Relaxed structures: amorphous Ge40As20S40

A learned potential made each cell by melting and quenching, and set its density. DFT then relaxed only the atoms.

A cell of the glass (16 As, 32 Ge and 32 S atoms), relaxed in r2SCAN-D3:
80
Lattice="12.6022 0 0 0 12.6022 0 0 0 12.6022" pbc="T T T"
S 1.049 3.804 0.014
S 0.64 10.8 0.14
As 9.604 2.393 0.173
As 10.086 0.011 0.482
Ge 7.167 2.919 0.75
Ge 9.161 7.784 0.709
Ge 3.954 8.93 0.653
S 9.758 5.55 0.925
As 5.603 11.985 0.956
Ge 5.764 5.599 1.502
Ge 11.975 6.52 1.525
As 2.02 8.015 1.726
S 3.242 2.081 1.886
S 10.858 8.613 1.943
Ge 2.083 3.984 1.973
Ge 7.029 7.609 2.088
S 10.606 2.768 2.204
Ge 3.42 6.054 2.324
S 5.439 9.156 2.397
S 6.432 3.776 2.7
Ge 9.473 4.742 3.227
S 2.593 11.582 3.182
Ge 8.089 10.919 3.416
S 7.85 0.699 3.46
Ge 9.931 1.232 3.816
S 11.606 5.621 3.909
Ge 2.643 9.322 3.891
As 11.62 12.007 3.877
Ge 0.685 4.068 4.078
S 7.703 7.332 4.228
As 4.045 5.687 4.697
Ge 10.722 8.446 4.784
S 0.416 9.291 4.839
S 9.991 10.834 4.995
S 3.591 1.88 5.125
S 6.514 10.734 5.224
Ge 2.517 12.484 5.228
As 1.734 5.733 5.485
S 10.052 2.614 5.586
Ge 6.357 8.538 5.608
Ge 12.314 2.507 5.807
As 0.136 0.083 5.981
As 4.059 7.752 6.031
S 3.554 11.14 6.719
S 6.932 1.187 7.014
As 5.715 4.392 6.981
Ge 0.833 8.506 7.011
Ge 3.889 2.703 7.23
Ge 2.04 4.307 7.435
S 11.132 8.067 7.379
S 7.526 8.368 7.496
Ge 8.04 10.646 7.463
S 12.565 3.509 7.798
As 4.683 6.402 8.146
Ge 1.656 10.831 8.088
Ge 8.486 2.283 8.34
Ge 6.189 12.286 8.59
Ge 10.029 9.453 8.892
Ge 3.949 0.923 9.01
S 6.808 3.94 8.988
S 2.71 5.728 9.026
S 1.792 0.317 9.178
S 11.746 10.812 9.637
S 2.446 9.398 9.827
Ge 7.35 6.061 10.019
S 9.597 5.686 10.07
As 7.507 0.9 10.383
Ge 10.087 7.757 10.816
As 5.742 9.657 10.767
Ge 0.509 9.56 10.923
S 4.024 2.168 11.028
S 12.32 7.483 11.249
As 8.838 11.671 11.18
Ge 12.399 0.09 11.627
S 5.029 7.689 11.735
As 3.94 10.995 11.954
Ge 5.849 1.29 12.128
S 6.446 4.743 12.133
Ge 1.998 1.677 12.563
As 7.284 10.465 12.586

A cell of the glass (16 As, 32 Ge and 32 S atoms), relaxed in r2SCAN-D3:
80
Lattice="12.6022 0 0 0 12.6022 0 0 0 12.6022" pbc="T T T"
Ge 10.125 4.139 0.096
S 6.717 10.099 0.098
As 7.859 5.152 0.274
S 1.827 6.229 0.401
Ge 10.876 12.238 0.417
As 6.401 3.157 0.835
Ge 7.573 11.975 0.93
Ge 4.171 -0.001 1.086
Ge 1.046 4.215 1.197
S 10.756 7.326 1.162
Ge 8.509 7.622 1.225
S 5.101 7.291 1.295
S 0.302 12.199 1.272
S 3.555 10.552 1.704
Ge 5.506 9.433 1.895
As 2.599 1.856 1.988
S 9.454 11.488 2.035
As 11.355 4.722 2.13
Ge 3.099 6.685 2.127
S 6.085 0.285 2.305
Ge 4.603 3.172 2.83
S 8.719 2.505 3.108
Ge 12.339 0.344 3.343
S 2.179 8.381 3.26
Ge 10.965 2.582 3.434
S 3.26 4.939 3.564
As 8.195 7.494 3.814
As 7.018 9.677 3.929
S 1.866 1.058 3.955
Ge 11.458 10.623 4.397
S 11.868 6.682 4.896
Ge 10.265 8.316 4.881
As 5.588 2.272 5.135
Ge 4.584 6.963 5.14
Ge 7.993 2.841 5.225
Ge 1.146 7.831 5.167
S 11.332 2.88 5.633
Ge 4.099 11.096 5.56
As 6.253 12.524 5.593
S 5.589 9.196 5.653
S 0.744 10.005 5.723
S 7.965 5.05 5.809
As 10.208 11.947 6.128
S 2.658 6.932 6.55
Ge 5.946 5.461 6.707
Ge 9.69 1.87 6.834
As 8.475 10.408 6.929
As 4.602 3.395 7.078
As 9.574 8.258 7.308
S 2.756 0.584 7.442
As 11.907 12.17 7.829
Ge 6.221 0.126 8.074
Ge 0.47 9.977 8.171
As 4.016 11.503 8.179
S 11.572 8.237 8.317
S 0.917 3.19 8.492
As 6.161 2.505 8.82
Ge 5.871 6.31 9.047
S 5.205 8.446 9.135
As 7.935 11.267 9.145
S 9.338 4.943 9.191
Ge 2.166 1.626 9.362
Ge 3.05 7.58 9.366
S 3.877 5.415 9.645
Ge 10.218 12.225 9.575
S 10.48 1.772 10.09
Ge 0.918 4.774 10.185
Ge 4.373 2.054 10.47
Ge 7.893 6.026 10.49
Ge 2.938 10.961 10.522
S 1.298 12.553 10.536
Ge 11.032 5.244 10.649
S 8.745 8.059 10.835
S 10.816 10.839 11.297
Ge 10.997 7.719 11.391
S 4.726 12.526 11.365
S 7.812 0.831 11.87
S 0.634 3.183 11.858
Ge 9.891 1.735 12.224
S 4.455 3.442 12.298

A cell of the glass (16 As, 32 Ge and 32 S atoms), relaxed in r2SCAN-D3:
80
Lattice="12.6022 0 0 0 12.6022 0 0 0 12.6022" pbc="T T T"
As 7.758 10.362 0.446
As 0.569 5.93 0.47
As 4.395 1.029 0.644
As 10.977 7.305 0.589
As 11.881 9.605 0.709
As 3.951 3.438 0.776
S 5.053 7.437 0.969
Ge 0.417 3.466 1.167
Ge 8.266 3.14 1.456
As 7.765 0.689 1.649
Ge 10.209 0.201 1.715
S 1.088 12.537 1.662
Ge 6.11 4.499 1.81
S 7.99 6.454 2.303
S 2.403 3.277 2.481
S 4.87 10.775 2.546
Ge 2.871 0.881 2.603
Ge 11.378 2.201 2.56
S 2.235 8.366 2.57
Ge 9.814 7.706 2.702
As 8.597 9.83 2.715
Ge 4.472 8.599 2.799
As 10.875 10.69 2.772
S 9.717 3.599 3.169
S 6.998 0.764 3.733
As 1.408 9.859 4.017
S 5.94 4.439 4.105
Ge 3.405 11.473 4.15
S 0.104 1.876 4.327
S 12.299 5.8 4.378
Ge 7.119 6.354 4.355
Ge 10.723 7.255 4.98
As 5.202 7.812 5.04
Ge 8.494 1.462 5.322
As 6.279 9.971 5.725
S 3.598 2.887 5.821
Ge 1.549 6.142 5.794
S 8.76 6.386 5.891
S 1.654 8.703 5.947
As 9.968 12.076 6.043
S 4.443 11.271 6.115
Ge 11.791 1.108 6.269
As 1.286 12.465 6.716
S 6.877 1.561 6.991
Ge 12.057 8.387 7.028
Ge 2.484 1.893 7.412
Ge 5.182 3.365 7.521
Ge 11.187 3.192 7.619
S 0.277 6.474 7.76
As 6.164 7.038 8.188
As 6.455 9.477 8.181
S 0.909 3.36 8.274
Ge 9.349 12.278 8.414
S 9.762 8.225 8.621
S 3.929 7.011 8.774
Ge 3.934 9.533 8.832
Ge 6.894 0.148 8.854
S 1.127 11.993 8.912
S 3.98 1.875 9.029
S 8.808 4.594 8.983
Ge 0.006 10.041 8.981
S 10.558 1.562 9.308
Ge 10.247 10.199 9.56
Ge 8.934 2.853 10.351
Ge 1.827 4.066 10.38
Ge 9.6 6.396 10.398
S 1.256 8.833 10.399
Ge 7.035 6.804 10.496
S 7.14 1.631 10.661
S 0.065 5.477 10.93
Ge 3.681 6.029 10.974
S 5.746 5.045 11.091
S 4.579 10.085 11.112
S 0.862 2.326 11.807
Ge 6.187 8.656 12.028
Ge 2.247 10.127 12.048
Ge 9.986 10.404 11.981
S 10.546 12.594 12.123
Ge 2.142 0.279 12.23
S 9.71 3.619 12.342

A cell of the glass (16 As, 32 Ge and 32 S atoms), relaxed in r2SCAN-D3:
80
Lattice="12.6022 0 0 0 12.6022 0 0 0 12.6022" pbc="T T T"
S 1.301 3.214 0.038
Ge 5.261 11.211 0.004
S 0.863 7.634 0.944
S 10.31 8.453 1.035
Ge 10.604 5.232 1.196
Ge 12.369 9.696 1.221
S 8.595 11.835 1.258
Ge 11.889 2.89 1.585
S 8.23 4.546 1.601
Ge 3.015 3.768 1.72
Ge 8.097 2.293 1.846
S 4.032 7.286 2.079
Ge 6.484 11.644 2.138
Ge 0.47 0.612 2.199
S 2.643 1.488 2.817
Ge 1.907 6.991 2.766
As 6.029 1.363 2.851
Ge 10.063 12.219 3.074
S 9.857 1.974 3.17
S 1.473 4.85 3.167
S 7.295 7.145 3.269
Ge 10.03 8.323 3.401
S 10.67 5.984 3.467
Ge 7.676 9.853 3.622
S 12.059 9.663 3.694
Ge 5.235 6.514 3.779
S 5.338 4.31 3.897
Ge 8.422 5.092 3.943
S 2.756 10.355 4.184
Ge 1.25 8.643 4.567
S 8.578 11.809 4.975
Ge 6.809 0.677 5.06
As 2.713 1.718 5.081
As 0.248 1.898 5.32
As 6.131 9.393 5.58
As 4.379 7.679 5.775
Ge 2.964 11.898 5.842
Ge 5.114 3.697 6.196
As 12.397 4.229 6.211
Ge 5.413 11.598 6.29
S 7.099 2.439 6.41
S 9.279 7.573 6.47
S 1.942 4.723 6.682
As 0.731 8.619 6.985
As 12.356 0.63 7.361
As 5.702 6.321 7.375
Ge 7.349 8.307 7.463
Ge 10.933 8.492 7.695
As 1.615 11.627 7.878
Ge 1.553 6.48 7.974
S 6.484 11.718 8.244
S 10.154 10.57 8.408
As 11.418 3.85 8.532
As 4.701 1.34 8.828
Ge 3.815 6.921 8.937
As 0.529 2.166 9.094
S 3.87 9.181 9.107
Ge 7.802 10.041 9.261
S 2.911 0.034 9.447
S 4.356 3.575 9.436
As 0.152 5.524 9.819
Ge 11.292 7.498 9.878
S 0.06 9.167 10.622
S 7.996 0.306 10.704
S 8.075 3.785 10.697
S 9.248 7.481 10.69
Ge 11.039 10.794 10.674
Ge 12.262 0.627 10.917
Ge 5.726 0.495 10.981
Ge 5.883 3.87 11.054
Ge 3.998 8.828 11.334
As 3.55 6.392 11.403
S 5.728 5.95 11.833
S 6.141 9.23 11.937
Ge 9.016 9.563 11.95
Ge 8.558 1.991 12.027
S 10.849 2.099 12.063
As 1.558 0.943 12.474
S 5.384 2.206 12.466
S 3.11 10.481 12.572

A cell of the glass (16 As, 32 Ge and 32 S atoms), relaxed in r2SCAN-D3:
80
Lattice="12.6022 0 0 0 12.6022 0 0 0 12.6022" pbc="T T T"
S 3.841 2.502 0.007
S 9.168 2.578 0.144
Ge 11.223 7.493 0.086
Ge 7.316 1.186 0.758
S 4.535 11.331 0.923
S 9.895 8.903 1.138
S 11.142 12.302 1.095
Ge 3.697 4.391 1.24
As 6.108 4.352 1.447
S 12.484 6.392 1.522
Ge 7.45 6.545 1.547
S 5.609 8.125 1.812
Ge 6.509 10.413 1.838
Ge 9.833 3.979 2.051
As 1.774 0.668 2.188
Ge 1.839 7.562 2.28
S 0.542 9.642 2.599
As 0.384 2.651 2.861
As 3.85 1.57 3.145
Ge 7.61 1.045 3.332
As 2.643 3.754 3.392
S 8.885 2.939 3.732
Ge 1.184 11.462 3.797
Ge 11.816 7.969 4.051
S 0.988 6.231 4.219
S 7.52 7.429 4.63
S 9.428 10.195 4.618
Ge 9.456 12.431 4.573
Ge 7.112 9.797 4.671
S 5.476 4.65 4.751
Ge 11.946 0.063 5.057
S 0.097 2.179 5.079
S 3.955 8.084 5.161
As 3.241 11.278 5.171
As 3.196 1.134 5.488
Ge 5.717 6.694 5.629
Ge 2.069 7.189 5.966
S 0.458 8.81 6.071
S 5.305 1.441 6.319
Ge 4.921 3.585 6.642
Ge 10.889 7.696 6.771
S 8.931 0.529 6.938
S 6.631 10.302 6.888
S 2.732 3.816 7.145
Ge 2.078 11.252 7.317
S 12.438 11.964 7.252
Ge 8.434 11.138 7.853
As 2.245 5.842 8.021
As 6.287 6.495 8.046
S 6.391 4.238 8.17
S 11.309 5.966 8.21
Ge 10.202 9.521 8.367
S 2.121 9.437 8.615
S 3.172 0.008 8.75
Ge 8.737 2.176 8.924
Ge 0.145 1.058 9.089
As 4.168 6.836 9.216
Ge 8.779 6.331 9.695
S 6.82 1.286 9.776
S 8.866 8.585 9.915
S 5.704 10.212 9.866
Ge 7.366 11.715 10.018
S 10.441 0.702 10.084
Ge 2.569 10.966 10.229
Ge 12.392 5.933 10.263
Ge 11.441 10.287 10.339
As 4.016 4.675 10.507
As 0.494 11.92 10.909
S 12.579 8.387 11.129
As 6.296 4.362 11.562
S 10.302 5.751 11.61
As 6.954 6.678 11.581
Ge 4.385 10.107 11.661
Ge 2.019 1.189 12.203
Ge 11.012 1.377 12.208
S 0.198 2.713 12.167
As 2.938 6.077 12.188
Ge 4.822 7.723 12.301
Ge 10.079 10.714 12.4
As 7.796 11.455 12.411

A cell of the glass (16 As, 32 Ge and 32 S atoms), relaxed in r2SCAN-D3:
80
Lattice="12.6022 0 0 0 12.6022 0 0 0 12.6022" pbc="T T T"
Ge 9.38 0.867 0.083
S 4.758 1.739 0.619
Ge 8.601 6.261 0.628
S 2.019 4.084 0.677
As 1.151 0.49 0.795
As 11.688 1.854 0.944
S 3.974 6.947 1.087
As 1.841 7.433 1.47
S 6.636 11.444 1.462
Ge 2.825 2.179 1.635
S 8.147 2.169 1.706
S 7.443 7.824 1.69
Ge 8.974 11.628 1.994
S 11.19 8.312 2.052
As 0.837 5.232 2.254
S 9.636 5.193 2.322
Ge 6.016 1.018 2.419
Ge 9.122 9.148 2.46
As 11.815 2.325 3.28
S 3.187 10.229 3.285
Ge 9.484 2.107 3.636
S 3.409 2.767 3.716
Ge 2.076 8.366 3.726
Ge 12.275 8.902 3.915
S 12.077 11.148 3.93
Ge 8.469 5.496 4.237
Ge 2.139 4.602 4.3
As 6.016 5.447 4.447
As 8.591 12.535 4.545
S 8.64 9.252 4.714
Ge 3.266 11.558 5.181
S 8.931 3.535 5.267
Ge 2.954 6.752 5.445
S 11.584 7.294 5.431
Ge 10.675 11.756 5.531
Ge 1.378 1.484 5.689
Ge 9.292 7.336 5.682
As 5.361 7.52 5.679
S 0.737 3.776 5.818
Ge 5.532 10.512 6.189
S 4.017 3.989 6.545
S 2.168 9.974 6.498
S 11.709 0.903 6.632
As 6.21 4.365 6.728
Ge 7.417 12.075 6.702
S 5.784 0.978 7.145
S 1.887 6.627 7.518
As 10.565 10.335 7.507
S 2.212 1.403 7.909
As 5.902 6.576 7.893
Ge 12.377 7.727 7.901
Ge 8.226 7.48 8.023
Ge 12.268 11.976 8.252
S 5.306 9.929 8.365
Ge 1.822 10.902 8.49
Ge 2.847 3.569 8.571
As 8.849 11.665 8.662
S 11.37 5.547 8.769
Ge 7.478 9.672 9.02
Ge 5.113 0.935 9.326
S 10.813 2.084 9.447
Ge 2.866 7.668 9.598
Ge 9.446 6.169 9.771
S 4.733 3.013 9.895
S 1.125 9.267 9.868
Ge 3.19 12.18 10.072
As 7.957 4.261 10.227
Ge 0.335 4.298 10.306
As 11.797 0.319 10.453
S 6.858 0.366 10.707
As 1.515 1.193 11.021
S 1.549 6.335 11.089
S 7.309 9.355 11.247
Ge 9.738 2.924 11.26
S 10.088 7.081 11.741
S 3.951 10.815 11.76
Ge 6.133 11.176 11.813
Ge 3.651 5.449 11.956
S 7.045 5.111 12.095
As 11.437 4.133 12.488
